Relaxed structures from a DFT study of a free-standing 1.49 nm thick (001) film of TiSi2 (Fddd); with a the shortest axis and c the longest, 7 atomic layers

They can include metastable forms, forms that only their symmetry keeps from distorting, and reference structures, such as a clean host or a free molecule. Many lattices were held, and may come from another functional.

A film (14 Si and 7 Ti atoms), relaxed in PBEsol:
21
Lattice="4.7607 0 0 -2.3597 4.1347 0 0 0 27.8" pbc="T T F"
Ti 2.38 0 7.516
Si -0.015 1.467 7.528
Si 2.416 2.668 7.528
Ti 0 0 9.62
Si 2.363 1.385 9.655
Si 0.038 2.75 9.655
Si 1.211 0.665 11.781
Ti -1.18 2.067 11.782
Si 1.19 3.469 11.781
Si 3.595 0.677 13.9
Ti 1.2 2.067 13.9
Si -1.194 3.458 13.9
Ti 2.38 0 16.018
Si -0.022 1.382 16.019
Si 2.423 2.753 16.019
Si 2.37 1.396 18.145
Si 0.031 2.739 18.145
Ti 0 0 18.18
Si 1.282 0.714 20.272
Ti -1.18 2.067 20.284
Si 1.119 3.421 20.272

A film (14 Si and 7 Ti atoms), relaxed in r2SCAN:
21
Lattice="4.7607 0 0 -2.3597 4.1347 0 0 0 27.8" pbc="T T F"
Ti 2.38 0 7.505
Si -0.02 1.484 7.522
Si 2.421 2.65 7.522
Ti 0 0 9.608
Si 2.35 1.392 9.652
Si 0.051 2.743 9.652
Si 1.221 0.657 11.779
Ti -1.18 2.067 11.78
Si 1.18 3.478 11.779
Si 3.604 0.671 13.9
Ti 1.2 2.067 13.9
Si -1.204 3.463 13.9
Ti 2.38 0 16.02
Si -0.035 1.386 16.021
Si 2.436 2.749 16.021
Si 2.357 1.404 18.148
Si 0.044 2.731 18.148
Ti 0 0 18.192
Si 1.299 0.718 20.278
Ti -1.18 2.067 20.295
Si 1.102 3.416 20.278
